Relaxed crystal structures

Ta5W (C2/m), relaxed in revTPSS:
{"group": "C2/m", "cell": {"a": 10.319, "b": 3.24, "c": 6.528, "beta": 108.42}, "sites": [["Ta", "2a", 0, 0, 0], ["Ta", "4i", 0.3352, 0, 0.1725], ["Ta", "4i", 0.3382, 0, 0.6637], ["W", "2c", 0, 0, 0.5]]}
